Relaxed crystal structures

La2Ga6AlB (P-3m1), relaxed in r2SCAN:
{"group": "P-3m1", "cell": {"a": 6.28, "c": 5.71}, "sites": [["La", "2d", "1/3", "2/3", 0.1501], ["Ga", "6i", 0.1845, 0.8155, 0.6723], ["Al", "1a", 0, 0, 0], ["B", "1b", 0, 0, 0.5]]}

La8Ga24Al4C (C2/m), no spin, relaxed in r2SCAN:
{"group": "C2/m", "cell": {"a": 21.186, "b": 12.139, "c": 5.817, "beta": 90.07}, "sites": [["La", "4i", 0.0859, 0, 0.8358], ["La", "4i", 0.4163, 0, 0.1421], ["La", "8j", 0.1674, 0.2494, 0.1488], ["Ga", "4g", 0, 0.2403, 0], ["Ga", "4i", 0.1619, 0, 0.331], ["Ga", "4i", 0.2489, 0, 0.002], ["Ga", "4i", 0.3375, 0, 0.6592], ["Ga", "8j", 0.0432, 0.3821, 0.3365], ["Ga", "8j", 0.088, 0.2543, 0.6648], ["Ga", "8j", 0.2034, 0.3638, 0.6653], ["Ga", "8j", 0.2082, 0.132, 0.6568], ["Al", "8j", 0.0491, 0.1173, 0.3402], ["C", "2c", 0, 0, 0.5]]}

La2Ga6Al (C2/m), no spin, relaxed in r2SCAN:
{"group": "C2/m", "cell": {"a": 21.159, "b": 12.117, "c": 5.791, "beta": 90.47}, "sites": [["La", "4i", 0.0839, 0, 0.8486], ["La", "4i", 0.4171, 0, 0.1496], ["La", "8j", 0.168, 0.251, 0.1486], ["Ga", "4g", 0, 0.2459, 0], ["Ga", "4i", 0.1592, 0, 0.3328], ["Ga", "4i", 0.2493, 0, 0.0005], ["Ga", "4i", 0.3387, 0, 0.663], ["Ga", "8j", 0.044, 0.38, 0.3377], ["Ga", "8j", 0.0883, 0.2497, 0.6651], ["Ga", "8j", 0.2051, 0.3672, 0.6618], ["Ga", "8j", 0.2057, 0.1317, 0.658], ["Al", "8j", 0.0453, 0.1168, 0.3382]]}

La2Ga6Al (P-3m1), relaxed in revTPSS:
{"group": "P-3m1", "cell": {"a": 6.024, "c": 5.725}, "sites": [["La", "2d", "1/3", "2/3", 0.1525], ["Ga", "6i", 0.1779, 0.8221, 0.6624], ["Al", "1a", 0, 0, 0]]}
